Relaxed surfaces of V9O17 (P-1)

Miller indices refer to the conventional cell with roughly a = 5.6 Å, b = 7.1 Å, c = 14.7 Å, alpha = 96.3°, beta = 90.5°, gamma = 108.2°. A slab's termination, or an adsorbate's site, needn't be the most stable one. Unless it was free, the lattice is the bulk crystal's, which may come from another functional.

A (10-4) slab with H2O added as an adsorbate (2 H, 103 O and 54 V atoms, net moment 66 μB), relaxed in r2SCAN+U with the first 48 atoms held:
159
Lattice="6.9458 0 0 -0.9567 24.9627 0 0 0 23.8957" pbc="T T F"
O 5.307 3.987 5.952
O 6.576 6.715 6.069
O 4.069 1.241 6.191
O 1.893 23.525 6.363
O -0.036 11.034 6.482
O 0.662 20.86 6.642
O 3.169 9.965 6.822
O 5.302 15.57 6.791
O -0.47 18.101 6.787
V 5.848 5.234 6.923
O 4.535 12.717 6.93
O 4.095 6.218 7.022
O 5.423 8.782 7.04
O 1.905 7.238 7.084
V 5.068 10.764 7.065
O 2.889 3.51 7.193
O 0.728 4.517 7.168
V 3.532 0.139 7.281
O 6.463 1.823 7.329
V 1.465 10.698 7.321
O 1.684 0.818 7.438
V 4.733 2.795 7.374
V 0.039 7.76 7.394
V 3.658 8.062 7.356
V 2.412 5.38 7.508
V 1.335 22.436 7.486
O -0.501 23.112 7.63
O 4.265 24.115 7.574
V 1.208 2.695 7.685
V 5.695 16.923 7.722
V 0.092 19.704 7.713
O 5.198 20.443 7.724
O 2.827 15.084 7.771
O 4.078 17.81 7.799
O 3.01 21.448 7.796
V 6.93 0.013 7.905
V 4.573 14.104 7.854
O 1.828 18.778 7.915
V 1.198 14.051 8.058
V 4.74 22.299 8.096
O 0.831 9.308 8.234
O 1.835 12.264 8.198
V 2.285 16.946 8.175
V 3.542 19.643 8.229
O 5.257 4.039 8.417
O 0.44 16.05 8.353
O 6.501 6.721 8.582
O 6.336 13.645 8.664
O 4.077 1.444 8.724
O 5.056 10.871 8.897
O 1.834 23.689 8.917
O 3.706 8.15 9.069
O 2.457 5.48 9.236
O -0.684 18.342 9.316
O 0.508 20.901 9.251
O 1.222 2.815 9.41
O 4.934 15.656 9.378
O 6.915 0.116 9.629
O 3.884 13.268 9.704
O 4.776 22.331 9.811
O 1.585 14.228 10.001
O 2.667 16.865 10.004
O 3.609 19.65 9.954
V 5.679 12.312 10.06
V -0.222 15.184 10.062
V 4.396 9.629 10.23
O 2.612 10.42 10.204
O 0.414 11.451 10.271
V 3.342 15.07 10.326
O 6.107 8.764 10.449
V 2.137 12.273 10.351
V 4.085 1.541 10.492
V 3.102 6.9 10.485
O 1.356 7.715 10.5
O 4.833 6.058 10.64
V 1.855 23.835 10.641
O 3.607 3.419 10.712
V 1.848 4.225 10.662
O 0.091 5.029 10.691
V 0.896 9.589 10.666
O 2.345 0.738 10.836
O 5.808 2.388 10.767
V 0.6 1.55 10.85
V 6.565 6.917 10.86
O 3.588 24.657 10.88
V -0.578 18.366 10.995
V 0.619 21.147 10.968
O 2.338 21.983 11.042
V 5.317 4.233 11.087
O 0.144 23.013 11.107
V 5.303 23.792 11.105
O 0.084 16.563 11.305
V 2.957 18.254 11.255
O 1.168 19.208 11.311
V 4.016 21.119 11.252
O 6.085 13.783 11.355
O 4.927 11.1 11.508
O 5.815 20.166 11.608
O 3.73 8.357 11.702
O 2.475 5.639 11.925
O 4.753 17.777 11.936
O 3.435 15.09 12.007
O 1.238 2.962 12.103
O 2.243 12.529 12.07
O -0.002 0.297 12.28
O 0.931 9.764 12.387
O 4.636 22.558 12.428
O 6.595 7.067 12.629
O 3.355 19.794 12.619
O 4.116 1.695 12.763
O 5.333 4.306 12.838
O 2.316 17.371 12.975
V 6.156 13.794 13.084
V 0.472 16.491 13.13
O 0.899 21.192 13.117
O 1.914 24.106 13.147
V 4.96 11.137 13.224
V 1.57 19.385 13.33
V 3.725 8.461 13.422
O 0.922 14.656 13.401
V 5.131 19.321 13.431
O -0.257 11.995 13.516
O 5.619 15.634 13.513
O -0.082 18.345 13.498
V 2.491 5.772 13.645
O 4.501 12.996 13.592
V 2.663 13.736 13.599
V 4.004 16.516 13.597
O 3.258 10.327 13.691
V 1.283 3.077 13.829
O 5.436 9.327 13.754
V 1.428 11.019 13.817
O 2.028 7.653 13.9
V 0.033 0.398 13.992
V 3.654 0.701 13.986
O 4.194 6.635 13.994
V 1.259 22.718 14.007
O 0.796 4.952 14.13
V 5.966 5.793 14.063
V 0.188 8.36 14.066
O 2.966 3.949 14.171
O 1.786 1.223 14.281
O 6.541 2.249 14.311
V 4.625 22.654 14.263
O 4.259 24.635 14.33
V 4.796 3.244 14.447
O 5.148 20.697 14.383
O 3.228 15.34 14.532
O 4.388 17.882 14.543
O -0.438 23.447 14.521
O 2.095 12.587 14.677
O 2.778 22.308 14.873
O 0.871 9.941 14.953
O 6.612 7.306 15.218
O 4.073 1.768 15.295
O 2.255 19.669 15.271
H 2.588 20.604 15.311
O 5.324 4.457 15.432
H 3.015 19.084 15.435

A (10-4) slab with H2O added as an adsorbate (2 H, 103 O and 54 V atoms, net moment 66 μB), relaxed in r2SCAN+U with the first 48 atoms held:
159
Lattice="6.9458 0 0 -0.9567 24.9627 0 0 0 23.8957" pbc="T T F"
O 5.307 3.987 5.952
O 6.576 6.715 6.069
O 4.069 1.241 6.191
O 1.893 23.525 6.363
O -0.036 11.034 6.482
O 0.662 20.86 6.642
O 3.169 9.965 6.822
O 5.302 15.57 6.791
O -0.47 18.101 6.787
V 5.848 5.234 6.923
O 4.535 12.717 6.93
O 4.095 6.218 7.022
O 5.423 8.782 7.04
O 1.905 7.238 7.084
V 5.068 10.764 7.065
O 2.889 3.51 7.193
O 0.728 4.517 7.168
V 3.532 0.139 7.281
O 6.463 1.823 7.329
V 1.465 10.698 7.321
O 1.684 0.818 7.438
V 4.733 2.795 7.374
V 0.039 7.76 7.394
V 3.658 8.062 7.356
V 2.412 5.38 7.508
V 1.335 22.436 7.486
O -0.501 23.112 7.63
O 4.265 24.115 7.574
V 1.208 2.695 7.685
V 5.695 16.923 7.722
V 0.092 19.704 7.713
O 5.198 20.443 7.724
O 2.827 15.084 7.771
O 4.078 17.81 7.799
O 3.01 21.448 7.796
V 6.93 0.013 7.905
V 4.573 14.104 7.854
O 1.828 18.778 7.915
V 1.198 14.051 8.058
V 4.74 22.299 8.096
O 0.831 9.308 8.234
O 1.835 12.264 8.198
V 2.285 16.946 8.175
V 3.542 19.643 8.229
O 5.257 4.039 8.417
O 0.44 16.05 8.353
O 6.501 6.721 8.582
O 6.336 13.645 8.664
O 4.076 1.447 8.729
O 5.058 10.868 8.897
O 1.832 23.694 8.913
O 3.708 8.151 9.069
O 2.457 5.482 9.237
O 0.512 20.911 9.242
O -0.68 18.345 9.327
O 1.222 2.817 9.413
O 4.933 15.654 9.374
O 6.914 0.123 9.63
O 3.885 13.265 9.703
O 4.782 22.337 9.812
O 3.604 19.656 9.949
O 1.584 14.226 10
O 2.668 16.867 10.006
V 5.678 12.315 10.061
V -0.224 15.185 10.061
V 4.396 9.634 10.226
O 2.613 10.419 10.207
O 0.415 11.45 10.268
V 3.34 15.073 10.323
V 2.139 12.278 10.353
V 4.082 1.542 10.498
V 3.101 6.905 10.48
O 1.358 7.717 10.498
O 6.106 8.763 10.453
O 4.833 6.058 10.643
V 1.853 23.83 10.635
O 3.608 3.428 10.712
V 1.847 4.228 10.657
O 0.09 5.027 10.696
V 0.896 9.593 10.667
O 2.339 0.736 10.837
O 5.807 2.392 10.774
V 0.602 1.55 10.851
V 6.566 6.921 10.86
O 3.584 24.658 10.877
V -0.57 18.373 11.01
V 0.622 21.131 10.959
O 2.339 21.984 11.034
V 5.316 4.235 11.093
O 0.144 23.017 11.121
V 5.304 23.802 11.101
O 0.087 16.56 11.303
V 2.948 18.27 11.265
O 1.173 19.218 11.31
V 4.017 21.124 11.251
O 6.088 13.782 11.353
O 4.929 11.102 11.507
O 5.811 20.177 11.597
O 3.734 8.359 11.702
O 2.47 5.652 11.922
O 4.746 17.78 11.932
O 3.433 15.074 12.001
O 1.248 2.963 12.106
O 2.24 12.523 12.071
O -0.011 0.303 12.294
O 0.93 9.76 12.388
O 4.628 22.584 12.426
O 6.6 7.063 12.631
O 3.347 19.804 12.599
O 4.085 1.686 12.756
O 5.332 4.311 12.85
O 2.318 17.351 12.979
V 6.156 13.798 13.083
V 0.467 16.484 13.123
O 0.875 21.209 13.103
O 1.909 24.082 13.141
V 4.966 11.144 13.223
V 3.732 8.474 13.419
O 0.927 14.654 13.402
V 1.583 19.343 13.431
V 5.112 19.332 13.431
O -0.254 11.994 13.519
O 5.621 15.624 13.5
O -0.101 18.349 13.454
V 2.503 5.795 13.637
O 4.505 12.994 13.592
V 2.666 13.742 13.604
V 3.998 16.52 13.591
O 3.263 10.329 13.689
V 1.282 3.094 13.825
O 5.442 9.329 13.755
V 1.429 11.023 13.816
O 2.036 7.662 13.899
V 1.16 22.721 13.919
V -0.006 0.435 14.005
V 3.609 0.694 13.972
O 4.203 6.64 13.996
O 3.006 3.964 14.129
V 5.968 5.79 14.064
V 0.19 8.364 14.064
O 0.815 4.958 14.15
O 6.5 2.314 14.253
V 4.66 22.684 14.252
O 1.75 1.265 14.352
O 5.158 20.722 14.361
O 4.257 24.664 14.406
V 4.769 3.234 14.478
O 3.239 15.328 14.533
O 4.41 17.867 14.528
O -0.468 23.475 14.51
O 2.098 12.585 14.676
O 2.783 22.257 14.891
O 0.875 9.94 14.95
O 6.616 7.3 15.211
O 2.105 19.713 15.184
H 2.661 21.301 15.172
O 4.13 1.918 15.34
O 5.308 4.446 15.455
H 2.723 19.089 15.583

A (10-4) slab with H2O added as an adsorbate (2 H, 103 O and 54 V atoms, net moment 66 μB), relaxed in r2SCAN+U with the first 48 atoms held:
159
Lattice="6.9458 0 0 -0.9567 24.9627 0 0 0 23.8957" pbc="T T F"
O 5.307 3.987 5.952
O 6.576 6.715 6.069
O 4.069 1.241 6.191
O 1.893 23.525 6.363
O -0.036 11.034 6.482
O 0.662 20.86 6.642
O 3.169 9.965 6.822
O 5.302 15.57 6.791
O -0.47 18.101 6.787
V 5.848 5.234 6.923
O 4.535 12.717 6.93
O 4.095 6.218 7.022
O 5.423 8.782 7.04
O 1.905 7.238 7.084
V 5.068 10.764 7.065
O 2.889 3.51 7.193
O 0.728 4.517 7.168
V 3.532 0.139 7.281
O 6.463 1.823 7.329
V 1.465 10.698 7.321
O 1.684 0.818 7.438
V 4.733 2.795 7.374
V 0.039 7.76 7.394
V 3.658 8.062 7.356
V 2.412 5.38 7.508
V 1.335 22.436 7.486
O -0.501 23.112 7.63
O 4.265 24.115 7.574
V 1.208 2.695 7.685
V 5.695 16.923 7.722
V 0.092 19.704 7.713
O 5.198 20.443 7.724
O 2.827 15.084 7.771
O 4.078 17.81 7.799
O 3.01 21.448 7.796
V 6.93 0.013 7.905
V 4.573 14.104 7.854
O 1.828 18.778 7.915
V 1.198 14.051 8.058
V 4.74 22.299 8.096
O 0.831 9.308 8.234
O 1.835 12.264 8.198
V 2.285 16.946 8.175
V 3.542 19.643 8.229
O 5.257 4.039 8.417
O 0.44 16.05 8.353
O 6.501 6.721 8.582
O 6.336 13.645 8.664
O 4.075 1.444 8.728
O 5.056 10.869 8.897
O 1.834 23.697 8.912
O 3.706 8.149 9.069
O 2.456 5.479 9.237
O 0.516 20.917 9.243
O -0.676 18.35 9.326
O 1.221 2.813 9.412
O 4.934 15.657 9.374
O 6.916 0.121 9.631
O 3.884 13.267 9.702
O 4.783 22.337 9.812
O 3.606 19.658 9.949
O 1.584 14.227 10
O 2.668 16.869 10.006
V 5.678 12.314 10.06
V -0.224 15.185 10.06
V 4.394 9.632 10.227
O 2.611 10.42 10.205
O 0.414 11.451 10.268
V 3.341 15.074 10.323
O 6.106 8.764 10.448
V 2.138 12.277 10.352
V 4.081 1.54 10.494
V 3.099 6.902 10.483
O 1.356 7.716 10.498
O 4.831 6.058 10.641
V 1.855 23.833 10.631
O 3.604 3.418 10.718
V 1.844 4.226 10.662
O 0.089 5.028 10.695
V 0.895 9.593 10.666
O 2.342 0.736 10.849
O 5.803 2.388 10.776
V 0.599 1.553 10.854
V 6.564 6.921 10.858
O 3.583 24.657 10.888
V -0.565 18.377 11.009
V 0.627 21.135 10.959
O 2.342 21.989 11.039
V 5.314 4.236 11.093
O 0.15 23.02 11.128
V 5.307 23.801 11.101
O 0.088 16.562 11.301
V 2.95 18.271 11.265
O 1.176 19.224 11.313
V 4.02 21.122 11.252
O 6.087 13.782 11.352
O 4.927 11.101 11.505
O 5.817 20.18 11.598
O 3.73 8.358 11.7
O 2.473 5.642 11.925
O 4.75 17.786 11.93
O 3.435 15.08 12.001
O 1.236 2.966 12.108
O 2.241 12.526 12.069
O -0.012 0.306 12.292
O 0.929 9.763 12.387
O 4.636 22.575 12.425
O 6.593 7.071 12.628
O 3.35 19.804 12.602
O 4.105 1.693 12.788
O 5.326 4.312 12.846
O 2.319 17.353 12.978
V 6.156 13.796 13.081
V 0.469 16.482 13.121
O 0.888 21.22 13.12
V 4.962 11.142 13.222
O 1.919 24.095 13.208
V 3.725 8.47 13.419
O 0.926 14.653 13.399
V 1.586 19.342 13.433
V 5.113 19.323 13.431
O -0.257 11.994 13.517
O 5.621 15.624 13.499
O -0.097 18.348 13.454
V 2.489 5.785 13.644
O 4.503 12.994 13.59
V 2.665 13.739 13.603
V 3.999 16.514 13.592
O 3.259 10.33 13.688
V 1.278 3.093 13.833
O 5.436 9.33 13.753
V 1.427 11.023 13.816
O 2.028 7.66 13.898
V 0.008 0.428 14.003
V 3.644 0.723 14.026
O 4.192 6.643 13.994
V 1.163 22.72 13.953
O 0.793 4.962 14.131
V 5.962 5.805 14.061
V 0.187 8.368 14.063
O 2.963 3.96 14.175
O 1.772 1.233 14.299
O 6.527 2.272 14.313
V 4.66 22.662 14.25
O 5.165 20.713 14.363
O 4.242 24.643 14.36
V 4.788 3.267 14.46
O 3.237 15.327 14.535
O 4.412 17.866 14.526
O -0.472 23.463 14.528
O 2.096 12.586 14.677
O 2.792 22.242 14.909
O 0.872 9.944 14.952
O 6.612 7.311 15.215
O 2.107 19.697 15.187
H 2.673 21.285 15.186
O 4.07 1.795 15.322
O 5.319 4.475 15.445
H 2.723 19.066 15.582

A (10-4) slab (102 O and 54 V atoms, net moment 66 μB), relaxed in r2SCAN+U with the first 48 atoms held:
156
Lattice="6.9458 0 0 -0.9567 24.9627 0 0 0 23.8957" pbc="T T F"
O 5.307 3.987 5.952
O 6.576 6.715 6.069
O 4.069 1.241 6.191
O 1.893 23.525 6.363
O -0.036 11.034 6.482
O 0.662 20.86 6.642
O 3.169 9.965 6.822
O 5.302 15.57 6.791
O -0.47 18.101 6.787
V 5.848 5.234 6.923
O 4.535 12.717 6.93
O 4.095 6.218 7.022
O 5.423 8.782 7.04
O 1.905 7.238 7.084
V 5.068 10.764 7.065
O 2.889 3.51 7.193
O 0.728 4.517 7.168
V 3.532 0.139 7.281
O 6.463 1.823 7.329
V 1.465 10.698 7.321
O 1.684 0.818 7.438
V 4.733 2.795 7.374
V 0.039 7.76 7.394
V 3.658 8.062 7.356
V 2.412 5.38 7.508
V 1.335 22.436 7.486
O -0.501 23.112 7.63
O 4.265 24.115 7.574
V 1.208 2.695 7.685
V 5.695 16.923 7.722
V 0.092 19.704 7.713
O 5.198 20.443 7.724
O 2.827 15.084 7.771
O 4.078 17.81 7.799
O 3.01 21.448 7.796
V 6.93 0.013 7.905
V 4.573 14.104 7.854
O 1.828 18.778 7.915
V 1.198 14.051 8.058
V 4.74 22.299 8.096
O 0.831 9.308 8.234
O 1.835 12.264 8.198
V 2.285 16.946 8.175
V 3.542 19.643 8.229
O 5.257 4.039 8.417
O 0.44 16.05 8.353
O 6.501 6.721 8.582
O 6.336 13.645 8.664
O 4.078 1.447 8.722
O 5.058 10.87 8.898
O 1.828 23.677 8.929
O 3.71 8.152 9.07
O 2.459 5.485 9.236
O -0.691 18.336 9.314
O 0.5 20.886 9.251
O 1.223 2.821 9.409
O 4.935 15.655 9.377
O 6.913 0.117 9.627
O 3.886 13.265 9.702
O 4.766 22.328 9.811
O 1.585 14.227 10
O 2.67 16.862 10.001
O 3.609 19.647 9.959
V 5.681 12.312 10.061
V -0.22 15.185 10.064
V 4.4 9.631 10.229
O 2.615 10.419 10.206
O 0.416 11.449 10.271
V 3.344 15.066 10.323
V 2.139 12.273 10.351
V 4.088 1.545 10.493
V 3.106 6.903 10.481
O 1.36 7.717 10.498
O 6.109 8.763 10.453
O 4.837 6.059 10.641
O 3.613 3.431 10.703
V 1.854 4.228 10.656
O 0.095 5.029 10.689
V 0.899 9.589 10.669
V 1.849 23.835 10.662
O 2.342 0.745 10.812
V 0.605 1.549 10.843
O 5.813 2.395 10.759
V 6.57 6.917 10.861
O 3.589 24.661 10.864
V -0.599 18.357 10.992
V 0.607 21.149 10.965
O 2.33 21.97 11.04
V 5.323 4.234 11.083
O 0.128 23 11.095
V 5.293 23.793 11.101
V 2.97 18.243 11.249
O 0.08 16.562 11.314
O 1.162 19.193 11.312
V 4.012 21.118 11.258
O 6.088 13.782 11.355
O 4.932 11.099 11.509
O 5.805 20.158 11.614
O 3.736 8.356 11.704
O 2.474 5.649 11.921
O 4.756 17.762 11.937
O 3.437 15.08 12.002
O 1.253 2.96 12.097
O 2.246 12.527 12.067
O 0.001 0.294 12.272
O 0.935 9.759 12.389
O 4.627 22.564 12.427
O 6.606 7.057 12.632
O 3.36 19.781 12.648
O 4.103 1.688 12.724
O 5.344 4.303 12.838
O 2.311 17.377 12.961
O 1.879 24.09 13.02
V 6.158 13.792 13.085
V 0.466 16.486 13.14
O 0.904 21.15 13.11
V 4.968 11.137 13.225
V 1.549 19.377 13.255
V 3.736 8.463 13.422
O 0.926 14.655 13.4
O -0.252 11.991 13.52
O 5.621 15.622 13.515
O -0.081 18.345 13.542
V 5.122 19.333 13.464
V 2.511 5.78 13.637
O 4.506 12.991 13.593
V 2.666 13.738 13.601
V 4.004 16.515 13.59
O 3.266 10.323 13.692
V 1.294 3.078 13.818
O 5.446 9.322 13.756
V 1.432 11.014 13.82
V 3.616 0.67 13.92
O 2.041 7.653 13.902
V 0.023 0.399 13.984
O 4.209 6.629 13.995
V 1.27 22.731 13.968
O 3.016 3.95 14.117
O 0.823 4.944 14.149
V 5.977 5.773 14.063
V 0.195 8.352 14.067
O 6.518 2.291 14.244
O 1.771 1.247 14.327
V 4.614 22.68 14.266
O 5.15 20.715 14.39
O 4.276 24.661 14.356
V 4.787 3.204 14.461
O 3.226 15.334 14.526
O 4.395 17.863 14.525
O -0.425 23.464 14.493
O 2.099 12.582 14.675
O 2.769 22.399 14.827
O 0.878 9.933 14.954
O 6.62 7.289 15.213
O 4.136 1.893 15.309
O 5.318 4.42 15.441

A (10-4) slab with NH3 added as an adsorbate (3 H, 1 N, 102 O and 54 V atoms, net moment 66 μB), relaxed in r2SCAN+U with the first 48 atoms held:
160
Lattice="6.9458 0 0 -0.9567 24.9627 0 0 0 23.8957" pbc="T T F"
O 5.307 3.987 5.952
O 6.576 6.715 6.069
O 4.069 1.241 6.191
O 1.893 23.525 6.363
O -0.036 11.034 6.482
O 0.662 20.86 6.642
O 3.169 9.965 6.822
O 5.302 15.57 6.791
O -0.47 18.101 6.787
V 5.848 5.234 6.923
O 4.535 12.717 6.93
O 4.095 6.218 7.022
O 5.423 8.782 7.04
O 1.905 7.238 7.084
V 5.068 10.764 7.065
O 2.889 3.51 7.193
O 0.728 4.517 7.168
V 3.532 0.139 7.281
O 6.463 1.823 7.329
V 1.465 10.698 7.321
O 1.684 0.818 7.438
V 4.733 2.795 7.374
V 0.039 7.76 7.394
V 3.658 8.062 7.356
V 2.412 5.38 7.508
V 1.335 22.436 7.486
O -0.501 23.112 7.63
O 4.265 24.115 7.574
V 1.208 2.695 7.685
V 5.695 16.923 7.722
V 0.092 19.704 7.713
O 5.198 20.443 7.724
O 2.827 15.084 7.771
O 4.078 17.81 7.799
O 3.01 21.448 7.796
V 6.93 0.013 7.905
V 4.573 14.104 7.854
O 1.828 18.778 7.915
V 1.198 14.051 8.058
V 4.74 22.299 8.096
O 0.831 9.308 8.234
O 1.835 12.264 8.198
V 2.285 16.946 8.175
V 3.542 19.643 8.229
O 5.257 4.039 8.417
O 0.44 16.05 8.353
O 6.501 6.721 8.582
O 6.336 13.645 8.664
O 4.077 1.444 8.722
O 5.056 10.868 8.896
O 1.832 23.686 8.921
O 3.708 8.148 9.069
O 2.458 5.481 9.236
O 0.502 20.9 9.247
O -0.68 18.33 9.334
O 1.223 2.818 9.409
O 4.94 15.66 9.378
O 6.914 0.116 9.628
O 3.885 13.265 9.693
O 4.772 22.332 9.811
V 5.682 12.311 10.048
O 1.588 14.228 9.999
O 2.671 16.861 9.999
O 3.611 19.644 9.958
V -0.208 15.212 10.084
V 4.398 9.626 10.229
O 2.613 10.418 10.197
O 0.418 11.448 10.263
V 2.14 12.269 10.337
V 3.348 15.064 10.319
O 6.11 8.763 10.448
V 4.085 1.544 10.489
V 3.104 6.899 10.485
O 1.357 7.715 10.499
O 4.835 6.058 10.64
V 1.854 23.837 10.646
O 3.608 3.422 10.708
V 1.849 4.226 10.661
O 0.092 5.03 10.69
V 0.898 9.588 10.663
O 2.345 0.742 10.827
V 0.601 1.553 10.846
O 5.809 2.39 10.761
V 6.567 6.917 10.861
O 3.588 24.659 10.876
V -0.578 18.327 11.017
V 0.608 21.154 10.959
O 2.334 21.979 11.037
V 5.319 4.234 11.085
O 0.138 23.011 11.105
V 5.298 23.794 11.103
V 2.97 18.235 11.247
V 4.018 21.117 11.248
O 6.078 13.782 11.33
O 1.175 19.204 11.294
O 0.095 16.556 11.361
O 4.931 11.097 11.501
O 5.803 20.16 11.613
O 3.733 8.355 11.701
O 2.476 5.64 11.925
O 4.748 17.742 11.942
O 3.442 15.081 11.997
O 1.238 2.964 12.1
O 2.252 12.515 12.056
O 0 0.299 12.273
O 0.936 9.762 12.384
O 4.633 22.556 12.427
O 6.598 7.066 12.63
O 3.367 19.793 12.641
O 4.118 1.698 12.748
O 5.335 4.305 12.837
O 2.325 17.4 12.978
V 6.162 13.78 13.057
O 0.912 21.174 13.109
O 1.907 24.118 13.111
V 4.967 11.131 13.217
V 1.557 19.391 13.23
O 0.929 14.619 13.348
V 0.473 16.49 13.281
V 3.729 8.459 13.422
V 5.125 19.351 13.447
O -0.25 11.988 13.508
O 5.618 15.601 13.533
O -0.101 18.405 13.469
V 2.494 5.772 13.645
O 4.506 12.985 13.584
V 2.669 13.726 13.57
V 4.021 16.523 13.575
O 3.263 10.324 13.689
V 1.284 3.078 13.826
O 5.442 9.322 13.754
V 1.434 11.016 13.813
O 2.032 7.653 13.901
V 0.036 0.4 13.984
V 3.651 0.698 13.964
O 4.197 6.633 13.995
V 1.273 22.727 14.009
O 0.798 4.953 14.132
V 5.968 5.79 14.063
V 0.192 8.358 14.066
O 2.967 3.948 14.168
O 1.787 1.225 14.273
O 6.543 2.248 14.309
V 4.615 22.665 14.263
O 4.263 24.643 14.313
V 4.798 3.239 14.443
O 5.16 20.713 14.405
O 3.228 15.334 14.518
O 4.43 17.857 14.53
O -0.43 23.453 14.515
O 2.102 12.591 14.669
O 2.773 22.378 14.852
O 0.876 9.941 14.953
O 6.616 7.305 15.219
O 4.069 1.758 15.282
O 5.325 4.452 15.431
N 0.728 16.481 15.453
H 1.632 16.063 15.661
H 0.006 15.893 15.856
H 0.669 17.382 15.909

A (10-4) slab with NH3 added as an adsorbate (3 H, 1 N, 102 O and 54 V atoms, net moment 66 μB), relaxed in r2SCAN+U with the first 48 atoms held:
160
Lattice="6.9458 0 0 -0.9567 24.9627 0 0 0 23.8957" pbc="T T F"
O 5.307 3.987 5.952
O 6.576 6.715 6.069
O 4.069 1.241 6.191
O 1.893 23.525 6.363
O -0.036 11.034 6.482
O 0.662 20.86 6.642
O 3.169 9.965 6.822
O 5.302 15.57 6.791
O -0.47 18.101 6.787
V 5.848 5.234 6.923
O 4.535 12.717 6.93
O 4.095 6.218 7.022
O 5.423 8.782 7.04
O 1.905 7.238 7.084
V 5.068 10.764 7.065
O 2.889 3.51 7.193
O 0.728 4.517 7.168
V 3.532 0.139 7.281
O 6.463 1.823 7.329
V 1.465 10.698 7.321
O 1.684 0.818 7.438
V 4.733 2.795 7.374
V 0.039 7.76 7.394
V 3.658 8.062 7.356
V 2.412 5.38 7.508
V 1.335 22.436 7.486
O -0.501 23.112 7.63
O 4.265 24.115 7.574
V 1.208 2.695 7.685
V 5.695 16.923 7.722
V 0.092 19.704 7.713
O 5.198 20.443 7.724
O 2.827 15.084 7.771
O 4.078 17.81 7.799
O 3.01 21.448 7.796
V 6.93 0.013 7.905
V 4.573 14.104 7.854
O 1.828 18.778 7.915
V 1.198 14.051 8.058
V 4.74 22.299 8.096
O 0.831 9.308 8.234
O 1.835 12.264 8.198
V 2.285 16.946 8.175
V 3.542 19.643 8.229
O 5.257 4.039 8.417
O 0.44 16.05 8.353
O 6.501 6.721 8.582
O 6.336 13.645 8.664
O 4.075 1.431 8.739
O 5.055 10.873 8.897
O 1.843 23.678 8.918
O 3.704 8.15 9.069
O 2.454 5.475 9.235
O 0.553 20.973 9.193
O -0.643 18.409 9.318
O 1.22 2.804 9.41
O 4.948 15.686 9.374
O 6.906 0.105 9.633
O 3.893 13.282 9.698
O 4.768 22.336 9.823
O 1.579 14.242 10.001
O 2.678 16.897 10.002
O 3.632 19.694 9.962
V 5.68 12.321 10.069
V -0.221 15.202 10.074
V 4.391 9.637 10.229
O 2.609 10.422 10.214
O 0.412 11.452 10.278
V 3.343 15.078 10.323
V 2.135 12.282 10.365
V 4.073 1.534 10.512
V 3.094 6.902 10.486
O 1.353 7.714 10.501
O 6.102 8.766 10.453
O 4.827 6.054 10.639
V 1.848 23.814 10.629
O 3.6 3.406 10.712
V 1.837 4.225 10.665
O 0.085 5.023 10.693
V 0.892 9.595 10.68
O 5.8 2.373 10.78
O 2.334 0.699 10.85
V 0.595 1.549 10.855
V 6.56 6.923 10.86
V 0.612 21.157 10.88
O 3.568 24.627 10.924
V -0.556 18.416 10.999
V 5.309 4.233 11.087
O 2.317 21.971 11.133
O 0.147 22.995 11.138
V 5.303 23.805 11.102
V 3.017 18.277 11.231
O 0.085 16.609 11.309
V 4.036 21.137 11.29
O 6.087 13.794 11.358
O 1.204 19.287 11.365
O 4.924 11.108 11.508
O 5.886 20.253 11.609
O 3.728 8.357 11.702
O 2.471 5.637 11.925
O 4.812 17.875 11.921
O 3.437 15.112 11.993
O 1.235 2.958 12.1
O 2.245 12.55 12.06
O 0.023 0.289 12.283
O 0.928 9.76 12.395
O 4.644 22.588 12.478
O 6.587 7.066 12.628
O 3.399 19.836 12.685
O 4.052 1.647 12.762
O 5.316 4.304 12.837
O 2.316 17.417 12.938
V 6.158 13.795 13.094
V 0.471 16.488 13.145
V 4.96 11.147 13.228
V 1.632 19.28 13.302
V 3.721 8.471 13.421
O 0.924 14.669 13.409
O -0.256 11.994 13.524
O 5.635 15.623 13.524
V 5.144 19.351 13.519
V 2.483 5.783 13.646
O 4.506 12.994 13.602
V 2.674 13.772 13.648
V 4.023 16.52 13.589
O -0.05 18.365 13.602
O 1.883 24.069 13.556
O 3.259 10.329 13.694
O 1.103 21.147 13.663
V 1.265 3.102 13.831
O 5.432 9.329 13.756
V 1.429 11.026 13.839
O 2.024 7.657 13.901
V 0.046 0.423 13.995
V 3.607 0.69 14.027
O 4.186 6.639 13.996
O 0.783 4.966 14.133
V 5.951 5.801 14.061
V 0.182 8.368 14.069
O 2.95 3.954 14.182
O 1.763 1.295 14.343
O 6.517 2.26 14.296
V 4.679 22.732 14.285
O 4.312 24.666 14.324
V 4.782 3.248 14.449
O 5.259 20.793 14.403
O 3.219 15.283 14.549
O 4.378 17.996 14.521
V 1.317 22.597 14.492
O -0.488 23.497 14.636
O 2.083 12.563 14.686
O 0.865 9.932 14.965
O 3.171 22.438 15.11
O 6.602 7.305 15.215
O 4.078 1.746 15.323
O 5.311 4.457 15.436
H 0.089 21.265 16.413
N 0.849 21.936 16.471
H 1.656 21.495 16.897
H 0.539 22.692 17.072
